Relaxed structures: P63/mmc Ti2GaC(0001) on C2/m Ni3Sn4(100)

8 cells of Ti2GaC(0001) on 3 of Ni3Sn4(100), with [1-100] along [001]; the film is strained by −1.1% and −2.0% in the plane and +0.9% along its normal. The learned potential PET-MAD placed the film on the substrate, for up to three pairs of terminations. DFT then relaxed up to 6 Å on each side of the interface, with the rest of the substrate held and the rest of the film rigid, and the same atoms of each slab alone.

The interface (16 C, 16 Ga, 18 Ni, 24 Sn and 32 Ti atoms), relaxed in r2SCAN+rVV10:
106
Lattice="0 5.2005 0 -12.1219 0 0 0 0 38.4" pbc="T T F"
Sn -10.104 0.593 7.474
Sn -6.063 0.593 7.474
Sn -2.023 0.593 7.474
Sn -8.085 3.583 8.409
Sn -4.044 3.583 8.409
Sn -0.004 3.583 8.409
Ni -8.085 1.033 9.193
Ni -4.044 1.033 9.193
Ni -0.004 1.033 9.193
Ni -10.102 4.712 9.926
Ni -6.061 4.712 9.926
Ni -2.021 4.712 9.926
Sn -10.104 2.146 10.373
Sn -6.064 2.146 10.373
Sn -2.023 2.146 10.373
Sn -8.082 4.986 11.542
Sn -4.042 4.986 11.542
Sn -0.001 4.986 11.542
Ni -10.102 3.622 12.419
Ni -6.062 3.622 12.419
Ni -2.021 3.622 12.419
Sn -0.005 2.206 13.218
Sn -8.075 2.216 13.251
Sn -4.047 2.217 13.26
Sn -6.058 5.128 14.395
Sn -10.035 5.172 14.446
Sn -2.095 5.169 14.454
Ni -6.061 2.514 14.947
Ni -10.074 2.591 14.904
Ni -2.057 2.591 14.917
Ni -0.002 1.161 15.614
Ni -8.044 1.005 15.689
Ni -4.08 0.997 15.716
Sn 0 3.789 16.124
Sn -7.951 3.566 16.299
Sn -4.194 3.559 16.32
Sn -6.069 1.206 17.447
Sn -10.206 1.9 17.406
Sn -1.91 1.907 17.417
Ni -12.107 0.196 17.985
Ni -8.703 5.149 17.971
Ni -3.297 5.079 17.972
Ti -12.082 3.229 19.733
Ti -10.559 0.624 19.847
Ti -4.487 0.664 19.836
Ti -9.044 3.293 19.798
Ti -6.018 3.295 19.799
Ti -2.989 3.298 19.814
Ti -1.48 0.627 19.853
Ti -7.545 0.667 19.854
C -12.079 1.519 21
C -9.044 1.537 21.006
C -2.995 1.536 21.006
C -6.015 1.569 21.005
C -10.566 4.097 20.962
C -7.523 4.136 20.98
C -4.514 4.14 20.98
C -1.469 4.1 20.972
Ti -10.565 2.387 22.132
Ti -7.532 2.411 22.14
Ti -4.504 2.412 22.14
Ti -1.471 2.386 22.136
Ti -12.077 4.963 22.142
Ti -6.018 5.019 22.141
Ti -9.05 4.985 22.154
Ti -2.989 4.989 22.157
Ga -10.563 0.653 24.336
Ga -7.533 0.653 24.336
Ga -4.503 0.653 24.336
Ga -1.472 0.653 24.336
Ga -12.079 3.253 24.336
Ga -9.048 3.253 24.336
Ga -6.018 3.253 24.336
Ga -2.987 3.253 24.336
Ti -10.565 2.389 26.507
Ti -7.535 2.389 26.507
Ti -4.504 2.389 26.507
Ti -1.474 2.389 26.507
Ti -12.08 4.99 26.507
Ti -9.05 4.99 26.507
Ti -6.019 4.99 26.507
Ti -2.989 4.99 26.507
C -12.08 1.526 27.66
C -9.05 1.526 27.66
C -6.019 1.526 27.66
C -2.989 1.526 27.66
C -10.565 4.126 27.66
C -7.534 4.126 27.66
C -4.504 4.126 27.66
C -1.473 4.126 27.66
Ti -10.564 0.659 28.829
Ti -7.534 0.659 28.829
Ti -4.503 0.659 28.829
Ti -1.473 0.659 28.829
Ti -12.08 3.259 28.829
Ti -9.049 3.259 28.829
Ti -6.019 3.259 28.829
Ti -2.988 3.259 28.829
Ga -10.561 2.396 30.976
Ga -7.531 2.396 30.976
Ga -4.5 2.396 30.976
Ga -1.47 2.396 30.976
Ga -12.076 4.997 30.976
Ga -9.046 4.997 30.976
Ga -6.016 4.997 30.976
Ga -2.985 4.997 30.976

The strained slab of P63/mmc Ti2GaC(0001) alone (16 C, 16 Ga and 32 Ti atoms), relaxed in r2SCAN+rVV10:
64
Lattice="0 5.2005 0 -12.1219 0 0 0 0 25.6" pbc="T T F"
Ti -10.569 0.653 7.219
Ti -7.538 0.652 7.219
Ti -4.508 0.652 7.219
Ti -1.478 0.653 7.219
Ti -12.084 3.253 7.219
Ti -9.054 3.253 7.219
Ti -6.023 3.253 7.219
Ti -2.993 3.253 7.219
C -12.084 1.519 8.365
C -9.054 1.519 8.365
C -6.023 1.519 8.365
C -2.993 1.519 8.365
C -10.569 4.12 8.365
C -7.538 4.119 8.365
C -4.508 4.12 8.365
C -1.478 4.119 8.365
Ti -10.569 2.385 9.534
Ti -7.538 2.385 9.534
Ti -4.508 2.385 9.534
Ti -1.478 2.385 9.534
Ti -12.084 4.985 9.534
Ti -9.054 4.985 9.534
Ti -6.023 4.985 9.534
Ti -2.993 4.985 9.534
Ga -10.57 0.647 11.729
Ga -7.539 0.647 11.729
Ga -4.509 0.647 11.729
Ga -1.478 0.647 11.729
Ga -12.085 3.248 11.729
Ga -9.054 3.248 11.729
Ga -6.024 3.248 11.729
Ga -2.994 3.248 11.729
Ti -10.571 2.384 13.9
Ti -7.541 2.384 13.9
Ti -4.51 2.384 13.9
Ti -1.48 2.384 13.9
Ti -12.086 4.984 13.9
Ti -9.056 4.984 13.9
Ti -6.026 4.984 13.9
Ti -2.995 4.984 13.9
C -12.086 1.52 15.053
C -9.056 1.52 15.053
C -6.025 1.52 15.053
C -2.995 1.52 15.053
C -10.571 4.12 15.053
C -7.54 4.12 15.053
C -4.51 4.12 15.053
C -1.48 4.12 15.053
Ti -10.57 0.653 16.221
Ti -7.54 0.653 16.221
Ti -4.51 0.653 16.221
Ti -1.479 0.653 16.221
Ti -12.086 3.254 16.221
Ti -9.055 3.254 16.221
Ti -6.025 3.254 16.221
Ti -2.994 3.254 16.221
Ga -10.567 2.391 18.368
Ga -7.537 2.391 18.368
Ga -4.506 2.391 18.368
Ga -1.476 2.391 18.368
Ga -12.082 4.991 18.368
Ga -9.052 4.991 18.368
Ga -6.022 4.991 18.368
Ga -2.991 4.991 18.368

The interface (16 C, 16 Ga, 18 Ni, 24 Sn and 32 Ti atoms), relaxed in r2SCAN+rVV10:
106
Lattice="0 5.2005 0 -12.1219 0 0 0 0 38.4" pbc="T T F"
Sn -10.103 3.26 7.446
Sn -6.062 3.26 7.446
Sn -2.022 3.26 7.446
Ni -8.083 2.052 8.363
Ni -4.043 2.052 8.363
Ni -0.002 2.052 8.363
Sn -10.102 0.588 9.028
Sn -6.061 0.588 9.028
Sn -2.021 0.588 9.028
Sn -8.082 3.597 10.243
Sn -4.042 3.597 10.243
Sn -0.001 3.597 10.243
Ni -8.083 0.982 10.788
Ni -4.043 0.982 10.788
Ni -0.002 0.982 10.788
Ni -10.102 4.711 11.557
Ni -6.062 4.711 11.557
Ni -2.021 4.711 11.557
Sn -10.105 2.104 12.072
Sn -6.064 2.104 12.072
Sn -2.023 2.104 12.072
Sn -8.082 4.988 13.215
Sn -4.032 5.004 13.24
Sn -0.011 5.003 13.24
Ni -10.117 3.626 14.072
Ni -6.046 3.625 14.073
Ni -2.022 3.631 14.132
Sn -8.08 2.191 14.825
Sn -4 2.18 14.93
Sn -0.044 2.181 14.926
Sn -10.07 5.148 16.142
Sn -6.096 5.149 16.14
Sn -2.018 5.178 16.232
Ni -10.084 2.458 16.437
Ni -6.081 2.461 16.449
Ni -2.021 2.527 16.73
Ni -8.077 0.934 17.544
Ni -12.091 0.987 17.605
Ni -4.078 0.995 17.601
Sn -8.089 3.491 17.68
Sn -12.002 3.589 17.692
Sn -4.154 3.603 17.691
Ti -2.053 4.969 19.747
Ti -9.655 2.376 19.784
Ti -6.571 2.372 19.791
Ti -3.559 2.312 19.924
Ti -0.545 2.313 19.92
Ti -11.172 5.016 19.875
Ti -8.111 5.03 19.892
Ti -5.054 5.014 19.869
C -11.142 1.517 21.034
C -5.084 1.514 21.033
C -2.051 1.466 21.018
C -8.113 1.551 21
C -9.633 4.114 20.969
C -6.592 4.114 20.97
C -3.56 4.109 21.009
C -0.544 4.109 21.007
Ti -8.113 3.256 22.143
Ti -3.562 0.619 22.182
Ti -0.542 0.62 22.182
Ti -9.622 0.658 22.156
Ti -6.604 0.657 22.157
Ti -2.052 3.245 22.156
Ti -11.137 3.256 22.162
Ti -5.089 3.255 22.161
Ga -9.628 2.386 24.355
Ga -6.597 2.386 24.355
Ga -3.567 2.386 24.355
Ga -0.536 2.386 24.355
Ga -11.143 4.986 24.355
Ga -8.113 4.986 24.355
Ga -5.082 4.986 24.355
Ga -2.052 4.986 24.355
Ti -9.629 0.65 26.526
Ti -6.599 0.65 26.526
Ti -3.568 0.65 26.526
Ti -0.538 0.65 26.526
Ti -11.145 3.25 26.526
Ti -8.114 3.25 26.526
Ti -5.084 3.25 26.526
Ti -2.053 3.25 26.526
C -11.144 1.514 27.679
C -8.114 1.514 27.679
C -5.083 1.514 27.679
C -2.053 1.514 27.679
C -9.629 4.114 27.679
C -6.598 4.114 27.679
C -3.568 4.114 27.679
C -0.538 4.114 27.679
Ti -9.629 2.38 28.847
Ti -6.598 2.38 28.847
Ti -3.568 2.38 28.847
Ti -0.537 2.38 28.847
Ti -11.144 4.98 28.847
Ti -8.113 4.98 28.847
Ti -5.083 4.98 28.847
Ti -2.052 4.98 28.847
Ga -9.625 0.643 30.995
Ga -6.595 0.643 30.995
Ga -3.564 0.643 30.995
Ga -0.534 0.643 30.995
Ga -11.141 3.243 30.995
Ga -8.11 3.243 30.995
Ga -5.08 3.243 30.995
Ga -2.049 3.243 30.995

The interface (16 C, 16 Ga, 18 Ni, 24 Sn and 32 Ti atoms), relaxed in r2SCAN+rVV10:
106
Lattice="0 5.2005 0 -12.1219 0 0 0 0 38.4" pbc="T T F"
Sn -8.084 3.753 7.473
Sn -4.043 3.753 7.473
Sn -0.003 3.753 7.473
Ni -8.081 1.063 8.257
Ni -4.041 1.063 8.257
Ni 0 1.063 8.257
Ni -10.104 4.776 8.929
Ni -6.063 4.776 8.929
Ni -2.022 4.776 8.929
Sn -10.104 2.205 9.225
Sn -6.063 2.205 9.225
Sn -2.022 2.205 9.225
Sn -8.082 4.99 10.543
Sn -4.041 4.99 10.543
Sn -0.001 4.99 10.543
Ni -10.101 3.611 11.377
Ni -6.061 3.611 11.377
Ni -2.02 3.611 11.377
Sn -8.081 2.22 12.184
Sn -4.041 2.22 12.184
Sn 0 2.22 12.184
Sn -10.068 5.133 13.382
Sn -6.097 5.133 13.382
Sn -2.021 5.163 13.357
Ni -2.02 2.541 13.841
Ni -10.075 2.508 13.853
Ni -6.089 2.508 13.854
Ni -12.092 1.074 14.7
Ni -4.071 1.074 14.698
Ni -8.082 1.025 14.793
Sn -12.1 3.695 15.164
Sn -4.064 3.695 15.163
Sn -8.082 3.608 15.288
Sn -2.021 1.365 16.283
Sn -10.026 1.115 16.447
Sn -6.139 1.118 16.446
Ni -3.985 0.131 17.343
Ni -0.059 0.129 17.347
Sn -10.414 3.556 17.699
Sn -5.751 3.56 17.7
Sn -2.023 3.799 17.691
Ni -8.083 4.875 17.656
Ti -2.026 1.72 19.731
Ti -11.099 1.757 19.841
Ti -8.088 1.795 19.841
Ti -5.076 1.757 19.84
Ti -3.614 4.388 19.852
Ti -0.439 4.388 19.853
Ti -9.537 4.46 19.992
Ti -6.639 4.459 19.991
C -3.544 2.619 20.935
C -0.509 2.62 20.935
C -2.027 0.024 20.955
C -9.594 2.667 21.023
C -6.581 2.667 21.022
C -11.107 0.063 21.054
C -8.088 0.121 21.14
C -5.068 0.062 21.052
Ti -3.521 0.913 22.141
Ti -0.533 0.914 22.142
Ti -2.027 3.488 22.111
Ti -9.617 0.961 22.222
Ti -6.558 0.961 22.221
Ti -11.13 3.505 22.172
Ti -8.088 3.523 22.213
Ti -5.045 3.505 22.172
Ga -11.118 1.786 24.369
Ga -8.087 1.786 24.369
Ga -5.057 1.786 24.369
Ga -2.026 1.786 24.369
Ga -9.603 4.386 24.369
Ga -6.572 4.386 24.369
Ga -3.542 4.386 24.369
Ga -0.511 4.386 24.369
Ti -9.604 0.921 26.54
Ti -6.574 0.921 26.54
Ti -3.543 0.921 26.54
Ti -0.513 0.921 26.54
Ti -11.119 3.522 26.54
Ti -8.089 3.522 26.54
Ti -5.058 3.522 26.54
Ti -2.028 3.522 26.54
C -11.119 0.058 27.693
C -8.089 0.058 27.693
C -5.058 0.058 27.693
C -2.028 0.058 27.693
C -9.604 2.658 27.693
C -6.573 2.658 27.693
C -3.543 2.658 27.693
C -0.512 2.658 27.693
Ti -11.119 1.791 28.861
Ti -8.088 1.791 28.861
Ti -5.058 1.791 28.861
Ti -2.027 1.791 28.861
Ti -9.604 4.392 28.861
Ti -6.573 4.392 28.861
Ti -3.542 4.392 28.861
Ti -0.512 4.392 28.861
Ga -9.6 0.928 31.009
Ga -6.57 0.928 31.009
Ga -3.539 0.928 31.009
Ga -0.509 0.928 31.009
Ga -11.116 3.529 31.009
Ga -8.085 3.529 31.009
Ga -5.055 3.529 31.009
Ga -2.024 3.529 31.009
